Relaxed surfaces of Ti4GeSi7 (I212121)

Miller indices refer to the conventional cell with roughly a = 8.3 Å, b = 8.6 Å, c = 9.7 Å. A slab's termination, or an adsorbate's site, needn't be the most stable one. Unless it was free, the lattice is the bulk crystal's, which may come from another functional.

A (312) slab (10 Ge, 70 Si and 40 Ti atoms), relaxed in r2SCAN with the first 48 atoms held:
120
Lattice="7.6523 0 0 -3.5164 19.3076 0 0 0 24.6034" pbc="T T F"
Si 1.677 4.069 10.248
Si -0.057 13.779 10.225
Si 4.854 0.88 10.338
Ti 7.114 2.493 10.282
Ge 3.987 5.713 10.298
Ti 6.235 7.316 10.277
Ge 0.825 8.926 10.259
Si 3.148 10.551 10.302
Ti 5.35 12.146 10.274
Si 2.217 15.365 10.28
Ti 4.471 16.977 10.279
Si -0.922 18.582 10.277
Ti 1.02 0.285 12.006
Si 3.248 1.89 11.983
Si 5.553 3.515 12.035
Ti 0.137 5.109 12.008
Si 2.344 6.724 12.008
Si 4.673 8.322 12.038
Ti -0.75 9.928 12.015
Si 1.54 11.536 11.961
Si 3.79 13.113 12.036
Ti -1.609 14.774 12
Si 0.628 16.368 11.972
Si 2.912 18.029 12.024
Si 6.332 1.179 12.531
Si 0.953 2.765 12.585
Ti 3.207 4.378 12.585
Si 5.466 5.983 12.582
Si 0.074 7.588 12.643
Ti 2.333 9.201 12.587
Si 4.549 10.776 12.553
Ge -0.794 12.421 12.603
Ti 1.454 14.024 12.582
Ge 3.697 15.634 12.564
Si -1.632 17.259 12.607
Ti 0.57 18.854 12.579
Si 2.526 0.513 14.341
Ti 4.779 2.174 14.305
Si -0.636 3.768 14.278
Si 1.648 5.43 14.33
Ti 3.892 6.993 14.311
Si -1.532 8.598 14.288
Si 0.773 10.223 14.34
Ti 3.009 11.816 14.314
Si -2.436 13.432 14.313
Si -0.107 15.029 14.343
Ti 2.122 16.635 14.32
Si -3.24 18.244 14.266
Si 1.745 7.792 7.442
Si 0.875 12.603 7.44
Si 0.08 17.434 7.432
Ti 0.358 1.401 7.492
Si 2.612 2.958 7.462
Si 4.817 4.628 7.463
Ti -0.55 6.218 7.485
Si 3.938 9.386 7.466
Ti -1.431 11.042 7.479
Si 3.071 14.187 7.473
Ti -2.332 15.826 7.501
Si 2.176 18.932 7.495
Ge -2.305 18.338 7.822
Ge 5.597 2.224 7.871
Si 4.709 7.057 7.933
Ti 3.358 0.618 8.05
Ti 2.458 5.453 8.026
Si -0.546 8.695 7.976
Ti 1.594 10.278 8.035
Si 3.825 11.828 7.986
Ti 0.693 15.08 8.038
Si 2.889 16.611 7.987
Si 0.376 3.879 8.054
Si -1.398 13.504 8.061
Si 6.282 4.826 9.615
Si 5.383 9.664 9.626
Si 4.481 14.483 9.638
Si 7.119 0.014 9.655
Ti 4.058 3.208 9.719
Ti 3.191 8.064 9.725
Si 0.051 11.35 9.737
Ti 2.299 12.879 9.729
Si -0.829 16.15 9.749
Si 1.81 1.628 9.762
Si 0.927 6.433 9.756
Ti 1.414 17.705 9.77
Ti 0.174 1.428 14.85
Ge 2.421 3.004 14.849
Si 1.545 7.86 14.841
Si -0.237 17.458 14.84
Si 4.776 4.661 14.942
Ti -0.701 6.265 14.882
Ti -1.592 11.086 14.893
Si 0.682 12.668 14.867
Ti -2.463 15.916 14.869
Si 3.88 9.478 14.968
Si 2.98 14.298 14.995
Ge 2.096 19.133 14.953
Si 2.997 5.625 16.501
Ti -0.884 13.703 16.547
Ti -1.759 18.522 16.547
Si 3.829 0.804 16.624
Si 6.317 2.477 16.615
Ti 0.864 4.057 16.561
Si 5.399 7.32 16.581
Ti 0.003 8.882 16.551
Si 2.136 10.451 16.553
Si 4.517 12.181 16.59
Si 1.227 15.274 16.562
Si 3.66 16.973 16.619
Ti 3.924 3.291 17.115
Si 6.111 4.932 17.082
Ti 3.012 8.104 17.106
Si -0.089 11.392 17.113
Ti 2.14 12.94 17.133
Si 4.417 14.623 17.132
Si -1.048 16.183 17.148
Ti 1.243 17.747 17.12
Si 7.084 0.143 17.165
Si 1.548 1.699 17.198
Ge 0.668 6.535 17.332
Ge 5.291 9.798 17.337

A (010) slab (6 Ge, 42 Si and 24 Ti atoms), relaxed in r2SCAN with the first 24 atoms held:
72
Lattice="8.2803 0 0 0 9.618 0 0 0 25.4373" pbc="T T F"
Si 6.928 1.172 11.627
Si 5.493 8.446 11.627
Si 1.352 1.172 11.693
Ti 4.14 1.205 11.66
Ti 0 3.622 11.66
Si 2.795 3.6 11.652
Si 5.485 3.6 11.667
Si 1.345 6.018 11.652
Ti 4.14 5.996 11.66
Si 6.935 6.018 11.667
Ti 0 8.413 11.66
Si 2.788 8.446 11.693
Si 3.4 0.03 13.811
Ti 6.21 0 13.793
Ti 2.075 2.404 13.798
Si 4.832 2.404 13.798
Ge 7.567 2.404 13.798
Si 0.74 4.839 13.786
Si 3.4 4.779 13.786
Ti 6.21 4.809 13.803
Ti 2.065 7.213 13.798
Ge 4.854 7.213 13.798
Si 7.588 7.213 13.798
Si 0.74 9.588 13.811
Si 1.396 3.807 7.247
Si 2.744 5.811 7.247
Si 2.761 1.032 7.327
Si 1.379 8.586 7.327
Si 5.405 1.008 7.376
Ti 8.255 1.295 7.381
Ti 4.148 3.496 7.401
Si 7.036 3.815 7.381
Si 5.385 5.803 7.381
Ti 8.272 6.122 7.401
Ti 4.166 8.323 7.381
Si 7.016 8.61 7.376
Si 7.566 0.005 9.512
Ge 0.739 2.443 9.5
Si 3.424 2.364 9.509
Ti 6.207 2.404 9.457
Si 4.87 4.747 9.529
Ti 2.07 4.809 9.538
Si 7.551 4.871 9.529
Ge 3.402 7.175 9.5
Ti 6.213 7.214 9.457
Si 0.716 7.254 9.509
Si 4.854 9.613 9.512
Ti 2.07 0 9.568
Si 2.794 1.24 15.948
Si 5.517 1.234 15.906
Si 1.347 3.637 15.923
Ti 4.15 3.606 15.909
Si 2.793 5.981 15.923
Ti 8.271 6.012 15.909
Si 1.346 8.378 15.948
Si 6.904 8.384 15.906
Ti 0.018 1.186 16.008
Si 6.955 3.664 15.999
Si 5.465 5.954 15.999
Ti 4.122 8.432 16.008
Ti 2.07 0 18.008
Si 4.931 0.201 18.034
Si 7.489 9.417 18.034
Si 3.499 2.424 18.089
Ti 6.274 2.399 18.062
Si 4.877 4.647 18.13
Ti 2.07 4.809 18.081
Si 7.544 4.971 18.13
Si 0.641 7.194 18.089
Ti 6.147 7.219 18.062
Ge 0.827 2.507 18.161
Ge 3.313 7.111 18.161

A (101) slab (8 Ge, 56 Si and 32 Ti atoms), relaxed in r2SCAN with the first 34 atoms held:
96
Lattice="7.6523 0 0 1.9084 14.1858 0 0 0 27.2503" pbc="T T F"
Si 3.474 2.831 11.476
Si 8.254 9.924 11.476
Si 1.203 1.808 11.796
Si 5.984 8.901 11.796
Ti 1.214 4.339 12.053
Ti 5.995 11.432 12.053
Si 6.527 3.329 12.287
Si 3.655 10.421 12.287
Si 6.65 5.818 12.597
Si 3.779 12.91 12.597
Ti 4.297 4.84 12.83
Ti 9.078 11.933 12.83
Ge 7.213 0.296 13.085
Ge 4.341 7.389 13.085
Si 2.007 6.343 13.404
Si 6.787 13.436 13.404
Ti 4.965 1.805 13.625
Ti 2.093 8.898 13.625
Si 2.63 0.767 13.846
Si 7.41 7.859 13.846
Ge 2.723 3.322 14.166
Ge 7.503 10.415 14.166
Ti 0.376 2.325 14.42
Ti 5.157 9.418 14.42
Si 8.052 4.873 14.653
Si 5.18 11.966 14.653
Si 5.791 3.824 14.964
Si 2.919 10.917 14.964
Ti 5.85 6.372 15.198
Ti 2.978 13.465 15.198
Si 3.507 5.412 15.454
Si 8.288 12.505 15.454
Si 6.476 0.808 15.774
Si 3.604 7.901 15.774
Ti 8.132 4.745 7.513
Ge 2.663 14.085 7.549
Si 5.824 3.851 7.688
Ge 5.977 6.461 7.753
Ti 3.616 5.345 8.214
Si 3.011 11.549 8.224
Ti 8.314 12.506 8.244
Si 3.665 7.845 8.509
Si 6.338 0.833 8.593
Si 1.418 6.834 8.66
Si 6.114 13.928 8.68
Ti 1.49 9.442 8.949
Ti 4.275 2.336 8.977
Si 1.956 1.298 9.173
Si 6.719 8.415 9.197
Si 2.023 3.733 9.316
Si 6.815 10.829 9.329
Ti 7.303 2.86 9.728
Ti 4.412 9.901 9.746
Si 7.332 5.393 9.922
Si 4.536 12.438 9.988
Si 5.097 4.351 10.261
Si 2.145 11.404 10.42
Ti 2.26 13.969 10.441
Ti 5.157 6.872 10.495
Si 2.761 5.877 10.666
Si 7.515 13.01 10.686
Si 2.883 8.355 11.036
Si 5.74 1.304 11.062
Ti 3.4 0.272 11.247
Ti 8.202 7.377 11.27
Ti 1.269 6.892 15.984
Ti 6.038 13.966 15.995
Si 4.193 2.333 16.215
Si 1.313 9.427 16.196
Si 1.923 1.313 16.559
Si 6.741 8.352 16.577
Ti 1.953 3.884 16.769
Si 4.397 9.889 16.818
Ti 6.718 10.958 16.812
Si 7.278 2.884 16.986
Si 7.395 5.338 17.32
Si 4.46 12.52 17.293
Ti 5.055 4.352 17.532
Ti 2.163 11.442 17.508
Si 2.105 14.028 17.871
Si 4.989 6.875 17.952
Si 2.77 5.914 18.069
Si 7.537 13.021 18.07
Ti 5.689 1.393 18.295
Ti 2.869 8.518 18.292
Si 3.324 0.365 18.538
Si 8.125 7.436 18.598
Si 3.43 2.8 18.684
Si 8.306 9.85 18.699
Ti 1.11 1.897 19.047
Ti 5.978 8.896 19.002
Si 4.232 10.746 19.011
Si 6.613 3.4 19.526
Ge 1.278 4.472 19.528
Ge 6.677 11.401 19.724
Ti 6.501 5.862 19.758

A (112) slab (6 Ge, 42 Si and 24 Ti atoms), relaxed in r2SCAN with the first 32 atoms held:
72
Lattice="7.6523 0 0 0.3004 11.901 0 0 0 25.9245" pbc="T T F"
Si 5.984 2.737 11.08
Si 2.208 5.689 11.09
Si 6.092 8.654 11.095
Si 2.308 11.617 11.098
Si 0.602 3.775 11.347
Ge 4.341 0.773 11.378
Si 4.503 6.708 11.387
Si 0.7 9.709 11.384
Si 7.41 0.771 12.272
Si 3.655 3.771 12.298
Si 7.555 6.756 12.316
Si 3.808 9.745 12.349
Ti 2.093 1.77 12.633
Ti 5.995 4.752 12.633
Ti 2.249 7.728 12.637
Ti 6.15 10.696 12.637
Ti 5.157 1.793 13.582
Ti 1.425 4.768 13.557
Ti 5.319 7.743 13.567
Ti 1.564 10.719 13.572
Ge 7.503 2.774 13.892
Si 3.779 5.722 13.875
Si 7.642 8.74 13.882
Si 3.905 11.691 13.933
Si 2.919 2.78 14.835
Si 6.787 5.743 14.838
Si 3.112 8.764 14.82
Si 6.988 11.716 14.83
Si 1.33 0.834 15.127
Si 5.18 3.835 15.124
Ge 1.469 6.8 15.117
Si 5.382 9.802 15.087
Si 4.312 5.57 7.23
Si 4.535 11.584 7.262
Si 3.557 9.46 7.703
Si 3.354 3.446 7.776
Ge 6.853 5.959 7.818
Si 6.927 11.852 7.969
Si 2.685 0.811 8.621
Si 2.833 6.717 8.607
Si 6.689 3.6 8.726
Si 6.845 9.532 8.677
Ti 5.059 1.722 8.905
Ti 1.355 4.668 8.891
Ti 5.213 7.649 8.906
Ti 1.5 10.638 8.878
Ti 0.473 1.676 9.757
Ti 4.471 4.688 9.838
Ti 0.622 7.635 9.778
Ti 4.647 10.636 9.819
Si 2.805 2.753 10.115
Ge 2.967 8.697 10.11
Si 6.79 5.641 10.296
Si 6.975 11.539 10.312
Si 0.623 3.93 15.907
Si 0.776 9.839 15.87
Si 4.421 0.832 16.236
Si 4.56 6.792 16.19
Ti 2.948 4.794 16.432
Ti 6.906 7.849 16.44
Ti 3.094 10.757 16.414
Ti 6.77 1.899 16.456
Ti 6.089 4.847 17.238
Ti 6.254 10.794 17.233
Ti 2.162 1.917 17.265
Ti 2.327 7.871 17.282
Si 4.508 2.949 17.472
Si 0.746 5.941 17.63
Ge 4.656 8.904 17.646
Si 0.908 11.889 17.563
Si 0.572 3.615 18.217
Si 0.729 9.573 18.193

A (211) slab (6 Ge, 42 Si and 24 Ti atoms), relaxed in r2SCAN with the first 28 atoms held:
72
Lattice="7.6523 0 0 1.264 12.8089 0 0 0 25.1917" pbc="T T F"
Ti 6.958 3.975 10.646
Si 8.425 7.976 10.825
Si 1.551 5.59 10.892
Ti 3.009 9.549 11.086
Si 3.825 7.14 11.231
Si 5.216 11.138 11.375
Ti 6.079 8.726 11.521
Si 7.545 12.704 11.693
Si 8.338 10.305 11.807
Ti 0.858 1.479 11.959
Si 3.148 3.071 12.195
Si 2.946 11.873 12.156
Ti 3.941 0.661 12.392
Si 6.157 2.217 12.641
Si 5.398 4.609 12.553
Ti 7.651 6.249 12.816
Ge 0.814 3.826 12.986
Si 2.236 7.822 13.076
Ti 3.062 5.406 13.254
Si 4.52 9.447 13.427
Ge 5.305 6.994 13.526
Ti 6.764 10.988 13.69
Si 7.628 8.584 13.861
Si 1.34 12.571 13.956
Ti 2.178 10.158 14.121
Si 2.381 1.351 14.3
Si 4.423 11.773 14.367
Ti 4.617 2.923 14.56
Si 5.68 1.834 7.428
Ti 7.847 3.362 7.726
Si 0.908 0.954 7.903
Si 2.535 4.908 7.938
Ti 3.212 2.523 8.117
Si 4.698 6.449 8.262
Si 5.412 4.049 8.355
Ti 6.925 8.081 8.562
Si 7.839 5.698 8.724
Si 1.586 9.639 8.804
Ti 2.305 7.247 8.951
Si 3.849 11.147 9.128
Si 4.518 8.763 9.193
Ti 4.8 0.106 9.36
Ge 6.913 10.498 9.381
Si 6.965 1.649 9.533
Ti 1.469 12.027 9.78
Ge 2.423 0.801 9.999
Si 1.648 3.274 9.959
Ti 3.902 4.794 10.252
Si 4.745 2.414 10.393
Si 6.089 6.384 10.456
Si 5.489 0.513 14.761
Si 6.827 4.504 14.833
Ti 7.677 2.098 14.977
Si 1.497 6.101 15.19
Si 2.312 3.685 15.279
Ti 3.708 7.672 15.436
Si 5.904 9.236 15.627
Si 4.629 5.256 15.782
Ti 6.8 6.807 15.875
Si 1.286 8.477 16.033
Si 8.276 10.897 15.974
Ti 2.881 12.459 16.244
Si 3.763 1.197 16.503
Ge 3.625 10.031 16.535
Ti 5.906 11.596 16.636
Si 6.149 2.876 16.834
Ti 0.701 4.397 17.085
Ge 6.899 0.427 17.163
Si 1.474 2.028 17.22
Si 2.843 5.942 17.233
Ti 3.742 3.55 17.529
Si 5.918 5.03 17.861

A (012) slab (10 Ge, 70 Si and 40 Ti atoms), relaxed in r2SCAN:
120
Lattice="8.2803 0 0 0 19.6252 0 0 0 23.1692" pbc="T T F"
Ge 8.053 16.666 6.837
Si 7.799 1.102 7.348
Si 1.565 3.725 7.348
Ge 4.737 6.229 7.317
Si 4.672 11.116 7.257
Si 1.496 18.478 7.343
Si 6.602 18.52 7.297
Si 6.601 3.245 7.417
Si 6.692 8.522 7.412
Ti 4.084 8.699 7.421
Si 7.867 10.68 7.431
Ti 2.158 16.071 7.434
Ti 2.104 1.314 7.457
Si 4.671 1.302 7.495
Ti 4.099 3.772 7.469
Si 7.97 5.333 7.537
Ti 2.1 6.227 7.466
Si 1.468 8.678 7.46
Ti 2.103 11.171 7.451
Si 6.524 12.718 7.543
Si 1.553 13.602 7.508
Ti 4.129 13.628 7.475
Si 4.746 16.071 7.455
Ti 4.057 18.511 7.466
Ti 8.263 2.655 9.426
Ti 6.19 5.061 9.415
Ti 8.269 7.494 9.356
Si 5.483 7.551 9.447
Ti 0.006 12.446 9.44
Si 0.684 14.93 9.412
Ti 6.22 14.875 9.389
Ti 8.237 17.378 9.441
Ge 0.714 0.169 9.49
Si 3.422 0.18 9.536
Ti 6.209 0.196 9.483
Si 2.812 2.631 9.509
Si 3.409 5.09 9.504
Si 2.816 7.523 9.502
Ge 3.416 10.008 9.497
Ti 6.227 10.049 9.452
Si 2.782 12.514 9.505
Si 3.391 14.95 9.501
Si 5.492 17.344 9.467
Si 2.787 17.37 9.519
Si 5.425 2.616 9.56
Si 0.881 5.081 9.592
Si 0.719 9.969 9.554
Si 5.334 12.447 9.581
Si 6.921 6.417 11.526
Si 7.541 8.85 11.524
Si 1.307 16.181 11.541
Si 6.921 1.425 11.643
Si 1.304 1.455 11.591
Ti 4.124 1.456 11.604
Ti 2.081 3.921 11.585
Si 4.842 3.921 11.585
Ge 7.543 3.921 11.585
Si 1.304 6.386 11.578
Ti 4.124 6.385 11.565
Ti 2.083 8.83 11.571
Si 4.929 8.828 11.592
Si 1.307 11.285 11.628
Ti 4.125 11.271 11.595
Si 6.923 11.31 11.613
Ti 2.042 13.733 11.585
Ge 4.873 13.733 11.585
Si 7.602 13.733 11.585
Ti 4.125 16.195 11.574
Si 6.923 16.157 11.556
Ti 2.083 18.637 11.598
Si 4.929 18.639 11.577
Si 7.541 18.617 11.645
Si 0.881 2.76 13.577
Si 5.425 5.225 13.609
Si 3.422 7.662 13.633
Si 5.334 15.02 13.588
Si 0.719 17.497 13.615
Si 2.816 0.318 13.667
Si 5.483 0.291 13.722
Si 3.409 2.751 13.666
Si 2.812 5.21 13.66
Ti 8.263 5.186 13.743
Ti 6.209 7.646 13.686
Ge 0.714 7.672 13.679
Si 2.787 10.097 13.651
Si 5.492 10.123 13.702
Ti 8.237 10.089 13.728
Si 3.391 12.516 13.669
Ti 0.006 15.021 13.729
Si 2.782 14.953 13.664
Ti 6.227 17.418 13.717
Ge 3.416 17.458 13.673
Ti 8.269 0.347 13.813
Ti 6.19 2.781 13.754
Si 0.684 12.537 13.757
Ti 6.22 12.592 13.781
Si 7.97 2.508 15.632
Si 6.524 14.748 15.627
Ti 2.1 1.614 15.703
Ti 4.099 4.069 15.701
Ti 2.104 6.527 15.712
Si 4.671 6.54 15.674
Ti 4.057 8.956 15.703
Ti 2.158 11.396 15.736
Si 4.746 11.396 15.715
Ti 4.129 13.838 15.694
Si 1.553 13.864 15.661
Ti 2.103 16.296 15.718
Si 7.867 16.787 15.738
Si 1.468 18.788 15.709
Ti 4.084 18.767 15.748
Si 1.565 4.116 15.821
Si 6.601 4.597 15.752
Si 7.799 6.739 15.821
Si 1.496 8.988 15.826
Si 6.692 18.944 15.758
Ge 4.737 1.612 15.852
Si 6.602 8.947 15.872
Si 4.672 16.351 15.913
Ge 8.053 10.801 16.332
